Relaxed structures: Fm-3m CdO(100) on I-4 Cu2ZnSnS4(001)

5 cells of CdO(100) on 2 of Cu2ZnSnS4(001), with [031] along [110]; the film is strained by +2.6% and +2.6% in the plane and −2.1% along its normal. The learned potential PET-MAD placed the film on the substrate, for up to three pairs of terminations. DFT then relaxed up to 6 Å on each side of the interface, with the rest of the substrate held and the rest of the film rigid, and the same atoms of each slab alone.

The interface (50 Cd, 20 Cu, 50 O, 40 S, 10 Sn and 10 Zn atoms), relaxed in r2SCAN+rVV10:
180
Lattice="5.3958 5.3958 0 -5.3958 5.3958 0 0 0 64" pbc="T T F"
Cu 2.668 2.717 7.739
Zn 0.033 10.752 7.912
S -1.291 3.991 8.299
S 1.276 6.786 8.294
S 1.306 1.464 8.694
S -1.312 9.31 8.69
Cu -0.228 2.874 9.912
Sn -2.445 5.202 9.886
Sn 2.458 5.595 9.877
Cu 0.237 7.917 9.909
S -1.304 1.371 11.283
S 1.247 4.002 11.28
S -1.238 6.794 11.286
S 1.303 9.428 11.279
Zn -2.701 2.701 12.589
Zn 2.698 2.699 12.56
Cu 0.001 5.392 12.603
Cu 5.391 5.397 12.572
S -1.393 4.125 13.88
S 4.003 4.125 13.88
S -4.003 6.666 13.88
S 1.393 6.666 13.88
Sn 0 2.698 15.272
Cu -2.698 5.396 15.272
Cu 2.698 5.396 15.272
Sn 0 8.094 15.272
S -3.968 4.091 16.664
S 1.427 4.091 16.664
S -1.427 6.701 16.664
S 3.968 6.701 16.664
Zn 0 0 17.964
Cu -2.698 2.698 17.964
Cu 2.698 2.698 17.964
Zn 0 5.396 17.964
S 1.305 1.427 19.264
S -1.305 3.968 19.264
S 1.305 6.823 19.264
S -1.305 9.364 19.264
Cu 0 2.698 20.656
Sn -2.698 5.396 20.656
Sn 2.698 5.396 20.656
Cu 0 8.094 20.656
S -1.27 1.393 22.049
S 1.27 4.003 22.049
S -1.27 6.789 22.049
S 1.27 9.399 22.049
Cu 0 0 23.349
Zn -2.698 2.698 23.349
Zn 2.698 2.698 23.349
Cu 0 5.396 23.349
S -1.393 4.125 24.648
S 4.003 4.125 24.648
S -4.003 6.666 24.648
S 1.393 6.666 24.648
Sn 0 2.698 26.041
Cu -2.698 5.396 26.041
Cu 2.698 5.396 26.041
Sn 0 8.094 26.041
S -3.968 4.091 27.433
S 1.427 4.091 27.433
S -1.427 6.701 27.433
S 3.968 6.701 27.433
Cu 2.692 2.695 28.721
Zn -5.381 5.407 28.741
Zn -0.02 5.375 28.747
Cu 2.682 8.081 28.74
S 1.283 1.47 30.032
S 1.32 6.78 30.041
S -1.278 9.333 30.002
S -1.352 3.964 30.071
Sn 2.621 5.223 31.427
Sn -2.603 5.562 31.448
Cu 0.087 8.142 31.419
Cu -0.127 2.635 31.463
S -4.309 4.388 32.747
S 1.391 3.668 32.82
S 3.913 6.724 32.844
S -1.129 6.885 32.868
Zn 2.245 8.064 33.565
Cu 0.249 5.406 33.68
Cd 1.989 2.839 35.481
Cd -4.537 5.116 35.508
O 2.043 8.126 35.465
O -0.143 1.875 35.646
O 0.891 5.083 35.569
Cd 3.151 5.997 35.579
Cd -0.326 7.23 35.616
O -1.227 9.334 35.617
Cd -1.238 3.947 35.657
O -2.405 5.997 35.672
O 1.985 2.895 37.84
O -4.512 4.963 37.841
Cd -0.164 1.786 37.883
O -1.286 3.926 37.891
Cd 0.907 5.025 37.867
Cd -2.384 6.092 37.894
O 3.041 6.122 37.856
O -0.155 7.169 37.859
Cd 1.966 8.244 37.85
Cd -1.266 9.336 37.884
O -0.187 1.779 40.149
Cd 1.971 2.858 40.149
Cd -1.266 3.937 40.149
Cd -4.504 5.016 40.149
O 0.892 5.016 40.149
O -2.345 6.095 40.149
Cd 3.05 6.095 40.149
Cd -0.187 7.174 40.149
O 1.971 8.254 40.149
O -1.266 9.333 40.149
Cd -0.187 1.779 42.452
O 1.971 2.858 42.452
O -1.266 3.937 42.452
O -4.504 5.016 42.452
Cd 0.892 5.016 42.452
Cd -2.345 6.095 42.452
O 3.05 6.095 42.452
O -0.187 7.174 42.452
Cd 1.971 8.254 42.452
Cd -1.266 9.333 42.452
O -0.187 1.779 44.755
Cd 1.971 2.858 44.755
Cd -1.266 3.937 44.755
Cd -4.504 5.016 44.755
O 0.892 5.016 44.755
O -2.345 6.095 44.755
Cd 3.05 6.095 44.755
Cd -0.187 7.174 44.755
O 1.971 8.254 44.755
O -1.266 9.333 44.755
Cd -0.187 1.779 47.057
O 1.971 2.858 47.057
O -1.266 3.937 47.057
O -4.504 5.016 47.057
Cd 0.892 5.016 47.057
Cd -2.345 6.095 47.057
O 3.05 6.095 47.057
O -0.187 7.174 47.057
Cd 1.971 8.254 47.057
Cd -1.266 9.333 47.057
O -0.187 1.779 49.36
Cd 1.971 2.858 49.36
Cd -1.266 3.937 49.36
Cd -4.504 5.016 49.36
O 0.892 5.016 49.36
O -2.345 6.095 49.36
Cd 3.05 6.095 49.36
Cd -0.187 7.174 49.36
O 1.971 8.254 49.36
O -1.266 9.333 49.36
Cd -0.187 1.779 51.662
O 1.971 2.858 51.662
O -1.266 3.937 51.662
O -4.504 5.016 51.662
Cd 0.892 5.016 51.662
Cd -2.345 6.095 51.662
O 3.05 6.095 51.662
O -0.187 7.174 51.662
Cd 1.971 8.254 51.662
Cd -1.266 9.333 51.662
O -0.189 1.778 53.941
Cd 1.971 2.858 53.949
Cd -1.266 3.937 53.949
Cd -4.504 5.016 53.949
O 0.89 5.016 53.941
O -2.347 6.095 53.941
Cd 3.05 6.095 53.949
Cd -0.187 7.174 53.949
O 1.969 8.253 53.941
O -1.268 9.332 53.941
Cd -0.186 1.78 56.22
O 1.97 2.857 56.239
O -1.268 3.936 56.239
O -4.505 5.015 56.239
Cd 0.893 5.018 56.22
Cd -2.344 6.097 56.22
O 3.049 6.094 56.239
O -0.189 7.173 56.239
Cd 1.972 8.255 56.22
Cd -1.265 9.334 56.22

The strained slab of Fm-3m CdO(100) alone (50 Cd and 50 O atoms), relaxed in r2SCAN+rVV10:
100
Lattice="5.3958 5.3958 0 -5.3958 5.3958 0 0 0 34.56" pbc="T T F"
O -0.205 1.764 6.947
O 0.875 5.002 6.95
O -2.363 6.081 6.948
O 1.956 8.242 6.948
O -1.284 9.319 6.946
Cd 1.956 2.846 6.965
Cd -1.28 3.925 6.965
Cd -4.519 5.004 6.965
Cd 3.035 6.084 6.965
Cd -0.202 7.163 6.965
Cd -0.203 1.765 9.237
O 1.954 2.845 9.245
O -1.284 3.924 9.244
O -4.522 5.002 9.244
Cd 0.876 5.003 9.237
Cd -2.362 6.082 9.237
O 3.034 6.082 9.244
O -0.205 7.161 9.245
Cd 1.955 8.24 9.237
Cd -1.283 9.319 9.237
O -0.203 1.766 11.524
Cd 1.955 2.845 11.524
Cd -1.282 3.924 11.524
Cd -4.52 5.003 11.524
O 0.876 5.003 11.524
O -2.361 6.082 11.524
Cd 3.035 6.082 11.524
Cd -0.203 7.162 11.524
O 1.955 8.241 11.524
O -1.282 9.32 11.524
Cd -0.203 1.766 13.826
O 1.955 2.845 13.826
O -1.282 3.924 13.826
O -4.52 5.003 13.826
Cd 0.876 5.003 13.826
Cd -2.361 6.082 13.826
O 3.035 6.082 13.826
O -0.203 7.162 13.826
Cd 1.955 8.241 13.826
Cd -1.282 9.32 13.826
O -0.203 1.766 16.129
Cd 1.955 2.845 16.129
Cd -1.282 3.924 16.129
Cd -4.52 5.003 16.129
O 0.876 5.003 16.129
O -2.361 6.082 16.129
Cd 3.035 6.082 16.129
Cd -0.203 7.162 16.129
O 1.955 8.241 16.129
O -1.282 9.32 16.129
Cd -0.203 1.766 18.432
O 1.955 2.845 18.432
O -1.282 3.924 18.432
O -4.52 5.003 18.432
Cd 0.876 5.003 18.432
Cd -2.361 6.082 18.432
O 3.035 6.082 18.432
O -0.203 7.162 18.432
Cd 1.955 8.241 18.432
Cd -1.282 9.32 18.432
O -0.203 1.766 20.734
Cd 1.955 2.845 20.734
Cd -1.282 3.924 20.734
Cd -4.52 5.003 20.734
O 0.876 5.003 20.734
O -2.361 6.082 20.734
Cd 3.035 6.082 20.734
Cd -0.203 7.162 20.734
O 1.955 8.241 20.734
O -1.282 9.32 20.734
Cd -0.203 1.766 23.037
O 1.955 2.845 23.037
O -1.282 3.924 23.037
O -4.52 5.003 23.037
Cd 0.876 5.003 23.037
Cd -2.361 6.082 23.037
O 3.035 6.082 23.037
O -0.203 7.162 23.037
Cd 1.955 8.241 23.037
Cd -1.282 9.32 23.037
O -0.205 1.765 25.316
Cd 1.955 2.845 25.324
Cd -1.282 3.924 25.324
Cd -4.52 5.003 25.324
O 0.875 5.003 25.316
O -2.363 6.082 25.316
Cd 3.034 6.082 25.324
Cd -0.203 7.161 25.324
O 1.954 8.24 25.316
O -1.284 9.319 25.316
Cd -0.202 1.767 27.595
O 1.954 2.844 27.614
O -1.284 3.923 27.614
O -4.521 5.002 27.614
Cd 0.877 5.005 27.595
Cd -2.36 6.084 27.595
O 3.033 6.081 27.614
O -0.205 7.161 27.614
Cd 1.956 8.242 27.595
Cd -1.281 9.321 27.595

The interface (50 Cd, 20 Cu, 50 O, 40 S, 10 Sn and 10 Zn atoms), relaxed in r2SCAN+rVV10:
180
Lattice="5.3958 5.3958 0 -5.3958 5.3958 0 0 0 64" pbc="T T F"
Sn -2.011 4.812 7.456
Cu -0.123 2.827 8.375
S 1.45 4.235 8.574
S 3.944 6.588 8.575
S -4.053 4.078 8.676
S -1.204 6.821 8.658
Zn 2.673 2.724 9.747
Cu 0.039 0.102 9.847
Zn 2.616 7.963 9.831
Cu -0.026 5.345 9.909
S 4.023 4.155 11.192
S -3.949 6.685 11.247
S -1.45 4.073 11.262
S 1.371 6.588 11.281
Sn 0.007 2.693 12.589
Cu -2.689 5.389 12.631
Cu 2.738 5.356 12.624
Sn -0.009 8.102 12.572
S -3.968 4.091 14.022
S 1.427 4.091 14.022
S -1.427 6.701 14.022
S 3.968 6.701 14.022
Zn 0 0 15.322
Cu -2.698 2.698 15.322
Cu 2.698 2.698 15.322
Zn 0 5.396 15.322
S 1.305 1.427 16.622
S -1.305 3.968 16.622
S 1.305 6.823 16.622
S -1.305 9.364 16.622
Cu 0 2.698 18.015
Sn -2.698 5.396 18.015
Sn 2.698 5.396 18.015
Cu 0 8.094 18.015
S -1.27 1.393 19.407
S 1.27 4.003 19.407
S -1.27 6.789 19.407
S 1.27 9.399 19.407
Cu 0 0 20.707
Zn -2.698 2.698 20.707
Zn 2.698 2.698 20.707
Cu 0 5.396 20.707
S -1.393 4.125 22.007
S 4.003 4.125 22.007
S -4.003 6.666 22.007
S 1.393 6.666 22.007
Sn 0 2.698 23.399
Cu -2.698 5.396 23.399
Cu 2.698 5.396 23.399
Sn 0 8.094 23.399
S -3.968 4.091 24.791
S 1.427 4.091 24.791
S -1.427 6.701 24.791
S 3.968 6.701 24.791
Zn 0 0 26.091
Cu -2.698 2.698 26.091
Cu 2.698 2.698 26.091
Zn 0 5.396 26.091
S 1.305 1.427 27.391
S -1.305 3.968 27.391
S 1.305 6.823 27.391
S -1.305 9.364 27.391
Cu 0.009 2.708 28.692
Sn 2.685 5.396 28.771
Cu -0.017 8.068 28.794
Sn -2.697 5.381 28.874
S -1.244 1.429 30.058
S 1.197 4.008 30.094
S -1.217 6.815 30.285
S 1.258 9.279 30.257
Cu 5.191 5.229 31.349
Zn 2.657 2.792 31.439
Zn 2.75 7.945 31.548
Cu 0.134 5.409 31.595
S -4.132 6.603 32.538
S 3.537 4.559 32.729
S -1.456 4.176 32.824
S 2.007 6.097 32.848
Cu -2.569 5.797 33.938
Sn 0.322 2.913 34.029
O -0.679 1.922 35.55
Cd 2.631 6.607 35.644
Cd -4.723 5.392 35.811
O -2.559 6.562 35.767
Cd 2.126 3.537 35.859
Cd -1.51 4.443 35.936
O 0.58 5.625 35.942
Cd -0.338 7.641 35.878
O 1.801 8.781 35.908
O 4.142 4.268 35.986
Cd -0.383 2.223 38.076
O 1.738 3.301 38.081
O -1.437 4.345 38.145
O -4.647 5.562 38.126
Cd -2.542 6.588 38.132
O 2.896 6.561 38.094
Cd 3.993 4.453 38.191
Cd 0.714 5.491 38.166
O -0.419 7.628 38.193
Cd 1.78 8.691 38.154
O -0.37 2.247 40.421
Cd 1.788 3.326 40.421
Cd -1.449 4.405 40.421
O 3.947 4.405 40.421
Cd -4.686 5.484 40.421
O 0.709 5.484 40.421
O -2.528 6.564 40.421
Cd 2.868 6.564 40.421
Cd -0.37 7.643 40.421
O 1.788 8.722 40.421
Cd -0.37 2.247 42.723
O 1.788 3.326 42.723
O -1.449 4.405 42.723
Cd 3.947 4.405 42.723
O -4.686 5.484 42.723
Cd 0.709 5.484 42.723
Cd -2.528 6.564 42.723
O 2.868 6.564 42.723
O -0.37 7.643 42.723
Cd 1.788 8.722 42.723
O -0.37 2.247 45.026
Cd 1.788 3.326 45.026
Cd -1.449 4.405 45.026
O 3.947 4.405 45.026
Cd -4.686 5.484 45.026
O 0.709 5.484 45.026
O -2.528 6.564 45.026
Cd 2.868 6.564 45.026
Cd -0.37 7.643 45.026
O 1.788 8.722 45.026
Cd -0.37 2.247 47.328
O 1.788 3.326 47.328
O -1.449 4.405 47.328
Cd 3.947 4.405 47.328
O -4.686 5.484 47.328
Cd 0.709 5.484 47.328
Cd -2.528 6.564 47.328
O 2.868 6.564 47.328
O -0.37 7.643 47.328
Cd 1.788 8.722 47.328
O -0.37 2.247 49.631
Cd 1.788 3.326 49.631
Cd -1.449 4.405 49.631
O 3.947 4.405 49.631
Cd -4.686 5.484 49.631
O 0.709 5.484 49.631
O -2.528 6.564 49.631
Cd 2.868 6.564 49.631
Cd -0.37 7.643 49.631
O 1.788 8.722 49.631
Cd -0.37 2.247 51.934
O 1.788 3.326 51.934
O -1.449 4.405 51.934
Cd 3.947 4.405 51.934
O -4.686 5.484 51.934
Cd 0.709 5.484 51.934
Cd -2.528 6.564 51.934
O 2.868 6.564 51.934
O -0.37 7.643 51.934
Cd 1.788 8.722 51.934
O -0.372 2.246 54.213
Cd 1.788 3.326 54.221
Cd -1.449 4.405 54.221
O 3.945 4.405 54.213
Cd -4.687 5.484 54.221
O 0.708 5.484 54.213
O -2.53 6.563 54.213
Cd 2.867 6.563 54.221
Cd -0.37 7.643 54.221
O 1.787 8.721 54.213
Cd -0.369 2.248 56.492
O 1.787 3.325 56.51
O -1.451 4.404 56.51
Cd 3.948 4.407 56.492
O -4.688 5.484 56.51
Cd 0.71 5.486 56.492
Cd -2.527 6.565 56.492
O 2.866 6.563 56.51
O -0.372 7.642 56.51
Cd 1.79 8.723 56.492
